Relaxed surfaces of TeGeGa2 (I-42d)

Miller indices refer to the conventional cell with roughly a = 5.9 Å, c = 11.8 Å. A slab's termination, or an adsorbate's site, needn't be the most stable one. Unless it was free, the lattice is the bulk crystal's, which may come from another functional.

A (001) slab (12 Ga, 6 Ge and 6 Te atoms), relaxed in r2SCAN+rVV10:
24
Lattice="5.9321 0 0 0 5.9321 0 0 0 32.0919" pbc="T T F"
Ga 1.736 1.341 8.379
Ge 3.303 5.556 8.396
Te 5.837 3.087 8.58
Ga 4.363 1.22 10.08
Ga 1.54 4.797 10.084
Ge 5.921 0.048 11.568
Te 2.958 3.014 11.606
Ga 1.198 1.528 13.071
Ga 4.732 4.487 13.071
Te 2.965 0.042 14.548
Ge 0 3.008 14.571
Ga 4.449 1.781 16.046
Ga 1.483 4.237 16.046
Te 0.001 0.042 17.544
Ge 2.966 3.008 17.521
Ga 1.768 1.528 19.02
Ga 4.166 4.487 19.021
Ge 2.977 0.048 20.524
Te 0.008 3.014 20.486
Ga 4.535 1.22 22.012
Ga 1.426 4.797 22.008
Te 3.061 3.087 23.512
Ga 1.23 1.341 23.713
Ge 5.595 5.556 23.696

A (102) slab (20 Ga, 10 Ge and 10 Te atoms), relaxed in r2SCAN+rVV10:
40
Lattice="5.9321 0 0 0 16.7953 0 0 0 23.0307" pbc="T T F"
Ge 0.287 4.268 6.91
Ge 0.145 8.497 6.863
Te 0.022 0.005 7.222
Te 5.9 12.591 7.188
Ga 5.06 6.384 7.577
Ga 4.858 2.44 7.718
Ga 4.648 10.203 7.847
Ga 4.555 14.686 7.965
Ga 1.305 8.587 9.051
Ga 1.046 4.269 9.293
Te 2.873 6.326 9.304
Ge 2.817 10.473 9.398
Ga 1.582 12.56 9.378
Te 2.839 2.115 9.457
Ge 2.761 14.68 9.537
Ga 1.348 16.645 9.625
Ga 4.318 14.861 11.435
Ga 4.628 2.108 11.515
Ge 5.827 4.228 11.455
Te 5.824 8.419 11.485
Ga 4.04 10.505 11.515
Te 5.824 12.592 11.545
Ga 4.318 6.15 11.595
Ge 5.827 16.783 11.576
Ga 1.348 4.366 13.405
Ge 2.761 6.331 13.494
Te 2.839 2.101 13.573
Ge 2.817 10.538 13.633
Ga 1.582 8.45 13.653
Te 2.873 14.685 13.726
Ga 1.046 16.742 13.738
Ga 1.305 12.424 13.98
Ga 4.555 6.325 15.065
Ga 4.648 10.808 15.184
Ga 4.858 1.776 15.313
Ga 5.06 14.627 15.454
Te 0.022 4.211 15.809
Te 5.9 8.42 15.842
Ge 0.287 16.743 16.121
Ge 0.145 12.514 16.168

A (211) slab (16 Ga, 8 Ge and 8 Te atoms), relaxed in r2SCAN+rVV10 with the first 13 atoms held:
32
Lattice="7.275 0 0 0.0194 11.1043 0 0 0 24.0632" pbc="T T F"
Ga 4.978 10.102 10.158
Te 6.075 5.554 10.367
Ga 3.545 6.418 10.92
Te 4.856 1.589 11.014
Ga 2.326 2.593 11.222
Ge 3.657 8.727 11.661
Ga 1.341 9.45 11.755
Ge 2.438 4.762 12.308
Ga 0.122 5.344 12.747
Te 1.219 0.796 12.956
Ga 5.963 1.66 13.509
Te 0.019 7.935 13.603
Ga 4.764 8.94 13.812
Ge 4.71 2.467 6.936
Te 3.925 10.969 7.695
Ga 2.805 3.619 7.975
Te 2.691 6.313 8.254
Ga 1.484 0.177 8.629
Ga 5.958 3.056 9.038
Ge 1.038 2.471 9.116
Ga 0.446 7.262 9.182
Ge 0.065 9.593 9.634
Ge 6.093 3.998 14.343
Ga 3.757 4.728 14.39
Ge 4.715 0.049 14.901
Ga 2.318 0.483 15.547
Te 3.866 7.128 15.605
Ga 0.51 5.012 15.898
Ga 1.248 7.607 16.077
Te 2.491 3.216 16.312
Ga 6.553 10.552 16.356
Ge 1.363 9.903 17.305

A (110) slab (12 Ga, 6 Ge and 6 Te atoms), relaxed in r2SCAN+rVV10:
24
Lattice="7.275 0 0 -2.4379 6.8543 0 0 0 25.1193" pbc="T T F"
Ge -1.141 3.225 6.85
Te 3.664 0.049 7.225
Ga -0.989 5.503 7.7
Ga 3.969 2.694 7.877
Ga 0.016 2.799 9.026
Te 7.204 0.066 9.408
Ge 2.319 3.509 9.448
Ga 2.219 5.94 9.563
Ga 3.411 2.489 11.389
Te 5.977 3.471 11.431
Ge 3.569 0.063 11.506
Ga -1.178 6.185 11.714
Ga 2.46 6.185 13.405
Ge 7.206 0.063 13.613
Ga -0.227 2.489 13.731
Te 2.339 3.471 13.689
Ga -1.418 5.94 15.556
Te 3.566 0.066 15.711
Ge 5.957 3.509 15.672
Ga 3.653 2.799 16.093
Ga 0.331 2.694 17.242
Ga 2.648 5.503 17.419
Te 0.026 0.049 17.894
Ge 2.496 3.225 18.269

A (116) slab (24 Ga, 12 Ge and 12 Te atoms), relaxed in r2SCAN+rVV10 with the first 16 atoms held:
48
Lattice="8.3892 0 0 0 13.917 0 0 0 23.7451" pbc="T T F"
Ge 0 2.539 10.713
Te 4.195 2.539 10.713
Ge 2.097 9.497 10.713
Te 6.292 9.497 10.713
Ga 4.381 5.238 11.081
Ga 6.106 12.197 11.081
Ga 8.203 4.901 11.241
Ga 2.284 11.86 11.241
Te 2.097 5.704 12.505
Ge 6.292 5.704 12.505
Te 0 12.663 12.505
Ge 4.195 12.663 12.505
Ga 0.186 1.445 12.873
Ga 1.911 8.404 12.873
Ga 4.008 1.108 13.032
Ga 6.478 8.067 13.032
Ge 1.456 3.078 6.823
Ge 0.641 10.037 6.823
Te 7.04 3.153 7.024
Te 3.447 10.111 7.024
Ga 2.125 5.158 7.905
Ga 8.362 12.117 7.905
Ga 6.227 5.39 8.063
Ga 4.259 12.348 8.063
Ge 4.106 6.293 8.833
Ge 6.381 13.252 8.833
Te 0.039 6.517 8.961
Te 2.059 13.475 8.961
Ga 1.885 2.357 9.226
Ga 0.213 9.316 9.226
Ga 6.515 1.759 9.394
Ga 3.972 8.718 9.394
Te 6.278 1.924 14.261
Ge 2.129 1.966 14.287
Te 4.209 8.882 14.261
Ge 8.358 8.925 14.287
Ga 6.026 4.72 14.748
Ga 4.461 11.679 14.748
Ga 2.301 4.278 15.034
Ga 8.185 11.237 15.034
Ga 1.165 0.391 15.832
Ga 0.932 7.35 15.832
Ga 3.385 6.897 15.993
Ga 7.101 13.855 15.993
Te 8.334 4.95 16.197
Te 2.153 11.909 16.197
Ge 4.289 4.738 16.503
Ge 6.198 11.697 16.503

A (305) slab (28 Ga, 14 Ge and 14 Te atoms), relaxed in r2SCAN+rVV10 with the first 21 atoms held:
56
Lattice="5.9321 0 0 -2.966 23.1929 0 0 0 24.522" pbc="T T F"
Ga 4.186 10.842 10.361
Te 0 8.752 10.551
Ge 0 4.57 10.931
Ga 4.449 6.492 10.943
Ga 4.713 2.479 11.121
Ge 0 0.388 11.311
Ga 1.483 21.659 11.298
Te 2.966 19.4 11.691
Ga 1.219 17.309 11.881
Te 2.966 15.218 12.071
Ge 2.966 11.037 12.451
Ga 1.483 12.959 12.464
Ga 1.747 8.946 12.641
Ga 1.483 4.933 12.819
Ge 2.966 6.855 12.831
Te 2.966 2.673 13.211
Ga 1.219 0.583 13.401
Te 0 21.685 13.591
Ge 0 17.503 13.971
Ga -1.483 19.426 13.984
Ga -1.219 15.412 14.161
Te 0.172 0.021 7.041
Te 3.041 18.969 7.402
Ge 3.209 14.865 7.489
Ga 1.798 21.245 7.931
Ge 3.452 10.714 7.96
Ga 1.836 16.709 8.294
Ga 2.231 12.838 8.428
Te 3.153 6.483 8.521
Ga 2.071 8.955 8.831
Te 3.155 2.274 8.87
Ga 1.455 0.15 9.338
Ga 1.79 4.402 9.376
Ge -0.071 21.358 9.444
Ga -1.22 19.208 9.515
Ga -1.519 15.171 9.623
Ge -0.025 17.101 9.788
Te 0.038 12.928 10.166
Ge -0.087 13.28 14.321
Ga 4.41 11.326 14.383
Te -0.025 9.081 14.712
Ga 4.099 6.957 15
Te 0.003 4.896 15.123
Ga 2.089 21.539 15.414
Ge 5.833 0.697 15.484
Ga 1.848 17.878 15.474
Ga 4.339 2.66 15.57
Ga 1.715 13.449 15.864
Ge 3.347 19.643 16.245
Te 3.094 15.588 16.383
Ga 2 8.935 16.453
Ga 1.597 1.689 16.846
Te 3.09 11.383 16.799
Ga 2.141 5.027 16.861
Ge 3.342 7.142 17.385
Ge 3.275 3.039 17.818

A (305) slab (56 Ga, 28 Ge and 28 Te atoms), relaxed in r2SCAN+rVV10 with the first 44 atoms held:
112
Lattice="11.8642 0 0 -2.966 23.1929 0 0 0 24.9021" pbc="T T F"
Te 0 8.752 10.551
Te 5.932 8.752 10.551
Ge 0 4.57 10.931
Ge 5.932 4.57 10.931
Ga 4.449 6.492 10.943
Ga 10.381 6.492 10.943
Ga 4.713 2.479 11.121
Ga 10.645 2.479 11.121
Ge 0 0.388 11.311
Ge 5.932 0.388 11.311
Ga 1.483 21.659 11.298
Ga 7.415 21.659 11.298
Te 2.966 19.4 11.691
Te 8.898 19.4 11.691
Ga 1.219 17.309 11.881
Ga 7.152 17.309 11.881
Te 2.966 15.218 12.071
Te 8.898 15.218 12.071
Ge 2.966 11.037 12.451
Ge 8.898 11.037 12.451
Ga 1.483 12.959 12.464
Ga 7.415 12.959 12.464
Ga 1.747 8.946 12.641
Ga 7.679 8.946 12.641
Ga 1.483 4.933 12.819
Ga 7.415 4.933 12.819
Ge 2.966 6.855 12.831
Ge 8.898 6.855 12.831
Te 2.966 2.673 13.211
Te 8.898 2.673 13.211
Ga 1.219 0.583 13.401
Ga 7.152 0.583 13.401
Te 0 21.685 13.591
Te 5.932 21.685 13.591
Ge 0 17.503 13.971
Ge 5.932 17.503 13.971
Ga -1.483 19.426 13.984
Ga 4.449 19.426 13.984
Ga -1.219 15.412 14.161
Ga 4.713 15.412 14.161
Ga 4.449 11.399 14.339
Ga 10.381 11.399 14.339
Ge 0 13.322 14.351
Ge 5.932 13.322 14.351
Te 0.169 0.017 6.943
Te 3.107 18.834 7.339
Te 8.974 18.945 7.375
Ge 3.25 14.805 7.474
Ge 9.16 14.852 7.474
Ge 3.397 10.696 7.899
Ge 9.33 10.708 7.897
Ga 7.775 21.232 7.877
Ga 1.401 20.517 8.087
Ga 1.759 16.516 8.294
Ga 7.744 16.657 8.268
Ga 2.179 12.806 8.411
Ga 8.126 12.835 8.396
Te 3.161 6.489 8.493
Te 9.09 6.492 8.491
Te 9.08 2.316 8.811
Ga 2.036 8.941 8.83
Ga 7.967 8.95 8.822
Te 3.133 2.286 8.851
Ga 1.351 0.27 9.272
Ga 1.769 4.443 9.348
Ga 7.694 4.456 9.356
Ge 5.891 21.305 9.37
Ga -1.286 19.172 9.537
Ge -0.217 21.426 9.543
Ga -1.559 15.166 9.648
Ga 4.702 19.178 9.596
Ga 7.705 0.216 9.699
Ga 4.388 15.162 9.662
Ge -0.041 17.09 9.794
Ge 5.912 17.077 9.779
Te 0.027 12.946 10.152
Te 5.962 12.943 10.152
Ga 4.125 10.896 10.289
Ga 10.054 10.897 10.287
Te -0.02 9.111 14.691
Te 5.913 9.116 14.681
Ga 4.114 6.98 14.998
Ga 10.067 6.952 14.986
Te 0.03 4.915 15.12
Te 5.947 4.933 15.096
Ge 5.833 0.681 15.449
Ga 7.801 17.911 15.433
Ga 8.127 21.63 15.399
Ge 0.023 0.752 15.545
Ga 1.854 17.987 15.479
Ga 4.385 2.667 15.642
Ga 10.347 2.652 15.617
Ga 1.802 13.473 15.89
Ga 7.727 13.453 15.896
Ga 1.786 21.667 15.904
Ge 9.298 19.663 16.235
Ge 3.343 19.762 16.187
Ga 2.026 8.926 16.431
Ga 7.95 8.93 16.414
Te 3.117 15.647 16.366
Te 9.055 15.617 16.381
Ga 7.509 1.744 16.783
Ga 8.099 5.046 16.835
Te 3.143 11.387 16.766
Te 9.078 11.373 16.771
Ga 2.23 5.017 16.872
Ga 1.972 1.029 17
Ge 3.39 7.177 17.378
Ge 9.296 7.16 17.364
Te -0.034 21.937 17.735
Ge 3.218 2.987 17.78
Ge 9.187 3.056 17.811

A (211) slab (32 Ga, 16 Ge and 16 Te atoms), relaxed in r2SCAN+rVV10 with the first 26 atoms held:
64
Lattice="11.1043 0 0 -0.0254 14.55 0 0 0 24.6169" pbc="T T F"
Te 5.552 1.209 10.367
Te 5.539 8.484 10.367
Ga 6.412 3.742 10.92
Ga 6.399 11.017 10.92
Te 1.585 2.421 11.014
Te 1.572 9.696 11.014
Ga 2.585 4.954 11.222
Ga 2.572 12.229 11.222
Ge 8.721 3.633 11.661
Ge 8.708 10.908 11.661
Ga 9.44 5.951 11.755
Ga 9.427 13.226 11.755
Ge 4.754 4.845 12.308
Ge 4.741 12.12 12.308
Ga 5.331 7.162 12.747
Ga 5.319 14.437 12.747
Te 0.786 6.057 12.956
Te 0.773 13.332 12.956
Ga 1.658 1.315 13.509
Ga 1.645 8.59 13.509
Te 7.923 7.269 13.603
Te 7.91 14.544 13.603
Ga 8.936 2.527 13.812
Ga 8.923 9.802 13.812
Ge 3.968 1.206 14.25
Ge 3.955 8.481 14.25
Ge 2.517 9.9 7.01
Te 10.501 3.413 7.61
Te 11.005 10.756 7.679
Ga 3.651 11.836 8.021
Te 6.347 4.558 8.278
Te 6.333 11.894 8.268
Ga 3.675 4.057 8.375
Ga 0.02 5.682 8.587
Ga 0.188 13.203 8.606
Ga 3.188 1.563 9.025
Ge 2.372 6.037 8.984
Ga 3.032 8.456 9.016
Ge 2.497 13.696 9.016
Ga 7.278 6.849 9.187
Ga 7.281 14.149 9.182
Ge 9.618 7.279 9.638
Ge 9.621 0.028 9.678
Ga 10.06 2.451 9.996
Ga 10.137 9.684 10.057
Ga 4.809 3.553 14.415
Ga 4.632 10.794 14.383
Ge 0.057 2.54 14.889
Ge 0.01 9.8 14.909
Ga 0.685 4.894 15.54
Ga 0.429 12.186 15.534
Te 7.206 3.591 15.646
Te 7.023 10.485 15.664
Ga 4.883 14.025 15.828
Ga 8.036 6.196 16.132
Ga 7.496 13.286 16.121
Ga 4.635 7.14 16.157
Ga 10.536 0.702 16.315
Te 3.32 4.815 16.338
Te 3.148 12.039 16.328
Ga 10.734 7.935 16.39
Ge 10.27 5.812 17.3
Ge 9.836 13.163 17.273
Ge 6.604 7.949 17.388

A (213) slab (20 Ga, 10 Ge and 10 Te atoms), relaxed in r2SCAN+rVV10 with the first 15 atoms held:
40
Lattice="7.275 0 0 2.4185 13.0422 0 0 0 25.1048" pbc="T T F"
Ga 3.535 9.223 10.633
Ge 4.856 7.194 10.81
Ga 7.387 11.326 10.89
Ge 8.494 9.217 11.361
Ga 1.331 0.667 11.539
Te 4.856 11.241 11.912
Ga 4.754 2.611 12.384
Te 6.075 0.222 12.464
Ga 1.116 4.275 12.837
Ge 2.438 2.246 13.015
Ga 4.969 6.379 13.094
Ge 6.075 4.27 13.566
Ga 8.606 8.762 13.743
Te 2.438 6.293 14.117
Ga 4.754 10.705 14.588
Te 7.13 7.824 7.445
Ga 7.366 3.471 7.93
Te 3.545 9.907 7.943
Ga 6.168 10.12 7.892
Ga 2.516 12.277 8.412
Ge 7.358 12.112 8.517
Ga 3.419 0.914 8.826
Ge 1.082 1.302 9.119
Te 4.909 3.054 9.587
Ga 3.65 5.325 9.949
Ga 7.198 7.565 10.075
Te 1.077 5.087 10.206
Te 6.047 8.294 14.633
Ge 2.374 10.422 15.164
Ga 8.166 12.434 15.217
Ga 2.503 1.26 15.283
Ga 6.039 3.469 15.91
Ge 5.921 12.207 16.16
Te 7.29 1.226 16.442
Ge 7.327 5.353 16.815
Ga 2.556 5.641 16.81
Te 3.613 3.202 16.964
Ga 5.581 7.056 17.035
Ga 2.916 8.966 16.965
Ge 3.612 7.237 18.475

A (101) slab (12 Ga, 6 Ge and 6 Te atoms), relaxed in r2SCAN+rVV10 with the first 10 atoms held:
24
Lattice="5.9321 0 0 -2.966 6.6429 0 0 0 29.2845" pbc="T T F"
Ga 1.483 6.104 11.539
Te 2.966 3.994 12.438
Ga 1.219 2.002 13.101
Te 2.966 0.011 13.765
Ga -1.483 4.544 14.664
Ge 0 2.67 15.092
Ga 4.713 0.678 15.755
Ge 2.966 5.329 16.419
Ga 1.483 3.455 16.847
Te 2.966 1.346 17.746
Te -2.823 6.622 7.071
Te 3.081 2.594 8.311
Ga 1.778 4.894 8.37
Ga 1.489 0.629 9.237
Ge -0.087 5.336 9.833
Ga -1.239 3.253 10.359
Ge 0.04 1.308 11.099
Ga -1.743 6.012 18.394
Te 0.01 3.977 19.161
Ga 4.332 1.894 20.028
Ge 2.865 6.602 20.398
Ga 2.077 4.329 20.892
Ga 1.601 1.175 21.559
Ge 3.322 2.679 22.213

A (112) slab (12 Ga, 6 Ge and 6 Te atoms), relaxed in r2SCAN+rVV10 with the first 12 atoms held:
24
Lattice="7.275 0 0 0 8.3892 0 0 0 24.5415" pbc="T T F"
Ga 0.112 4.008 10.557
Ga 3.75 6.478 10.557
Ga 7.172 0.186 10.862
Ga 3.535 1.911 10.862
Ge 4.856 0 11.566
Ge 1.219 2.097 11.566
Te 4.856 4.195 11.566
Te 1.219 6.292 11.566
Ga 1.331 2.284 13.984
Ga 4.969 8.203 13.984
Ga 4.754 4.381 14.289
Ga 1.116 6.106 14.289
Ga 2.191 4.313 8.049
Ga 6.245 5.999 8.013
Ga 2.506 8.231 7.993
Te 7.192 0.105 8.066
Te 3.796 2.12 8.135
Ge 7.119 3.744 8.061
Ge 3.769 6.183 8.073
Ge 2.435 4.191 14.846
Te 6.083 2.078 15.058
Ge 6.082 6.288 15.082
Te 2.476 8.38 15.072
Ga 5.079 8.009 16.87

A (305) slab (56 Ga, 28 Ge and 28 Te atoms), relaxed in r2SCAN+rVV10 with the first 42 atoms held:
112
Lattice="5.9321 0 0 0 46.3859 0 0 0 24.9021" pbc="T T F"
Ge 0 17.503 10.741
Ge 2.966 40.696 10.741
Ga 4.449 19.426 10.753
Ga 1.483 42.618 10.753
Ga 4.713 15.412 10.931
Ga 1.747 38.605 10.931
Ga 4.449 11.399 11.108
Ge 0 13.322 11.121
Ga 1.483 34.592 11.108
Ge 2.966 36.515 11.121
Te 0 9.14 11.501
Te 2.966 32.333 11.501
Ga 4.186 7.049 11.691
Ga 1.219 30.242 11.691
Te 0 4.958 11.881
Te 2.966 28.151 11.881
Ge 0 0.777 12.261
Ga 4.449 2.699 12.274
Ge 2.966 23.97 12.261
Ga 1.483 25.892 12.274
Ga 1.747 21.879 12.451
Ga 4.713 45.072 12.451
Ga 1.483 17.866 12.628
Ge 2.966 19.788 12.641
Ga 4.449 41.059 12.628
Ge 0 42.981 12.641
Te 2.966 15.607 13.021
Te 0 38.8 13.021
Ga 1.219 13.516 13.211
Ga 4.186 36.709 13.211
Te 2.966 11.425 13.401
Te 0 34.618 13.401
Ge 2.966 7.243 13.781
Ga 1.483 9.166 13.794
Ge 0 30.436 13.781
Ga 4.449 32.359 13.794
Ga 1.747 5.153 13.971
Ga 4.713 28.346 13.971
Ga 1.483 1.14 14.149
Ga 4.449 24.333 14.149
Ge 2.966 3.062 14.161
Ge 0 26.255 14.161
Ge 0.273 4.672 7.282
Te 0.127 8.859 7.257
Ge 3.127 28.039 7.267
Ge 0.432 0.487 7.714
Ge 3.353 23.764 7.707
Te 2.215 32.574 7.675
Ga 5.371 11.419 8.047
Ga 4.879 6.557 8.105
Ga 1.661 29.862 8.119
Ga 5.183 2.647 8.204
Ga 2.149 25.952 8.16
Te 3.129 19.468 8.332
Te 0.179 42.648 8.316
Ga 2.006 21.959 8.633
Te 0.191 38.418 8.644
Te 3.029 15.139 8.668
Ga 4.987 45.126 8.655
Ge 3.107 11.115 9.078
Ga 1.894 8.995 9.227
Ga 1.414 12.866 9.189
Ga 1.769 17.353 9.151
Ge 0.123 33.938 9.173
Ga 4.745 40.58 9.171
Ga 4.41 32.091 9.285
Ga 1.473 4.949 9.419
Ga 4.315 28.083 9.447
Ga 4.795 36.151 9.398
Ge 2.981 6.861 9.594
Ge 5.733 30.04 9.627
Te 3.003 2.709 9.971
Te 0.007 25.917 9.964
Ga 1.16 0.675 10.099
Ga 4.108 23.874 10.088
Te 5.907 21.724 10.391
Te 2.952 44.906 10.396
Te 5.907 22.035 14.511
Te 2.952 45.238 14.506
Ga 4.108 19.884 14.814
Ga 1.16 43.083 14.803
Te 0.007 17.841 14.938
Te 3.003 41.049 14.931
Ge 5.733 13.718 15.275
Ge 2.981 36.897 15.308
Ga 4.795 7.607 15.504
Ga 4.315 15.675 15.455
Ga 1.473 38.809 15.483
Ga 4.41 11.667 15.617
Ga 4.745 3.178 15.731
Ge 0.123 9.82 15.729
Ga 1.414 30.892 15.713
Ga 1.894 34.763 15.675
Ga 1.769 26.405 15.751
Ge 3.107 32.643 15.824
Te 3.029 28.619 16.234
Ga 4.987 45.018 16.247
Te 0.191 5.34 16.258
Ga 2.006 21.799 16.269
Te 0.179 1.11 16.586
Te 3.129 24.29 16.57
Ga 2.149 17.806 16.742
Ga 5.183 41.111 16.698
Ga 1.661 13.896 16.783
Ga 4.879 37.201 16.797
Ga 5.371 32.339 16.855
Te 2.215 11.184 17.227
Ge 3.353 19.994 17.195
Ge 0.432 43.271 17.188
Ge 3.127 15.719 17.635
Te 0.127 34.899 17.645
Ge 0.273 39.086 17.62
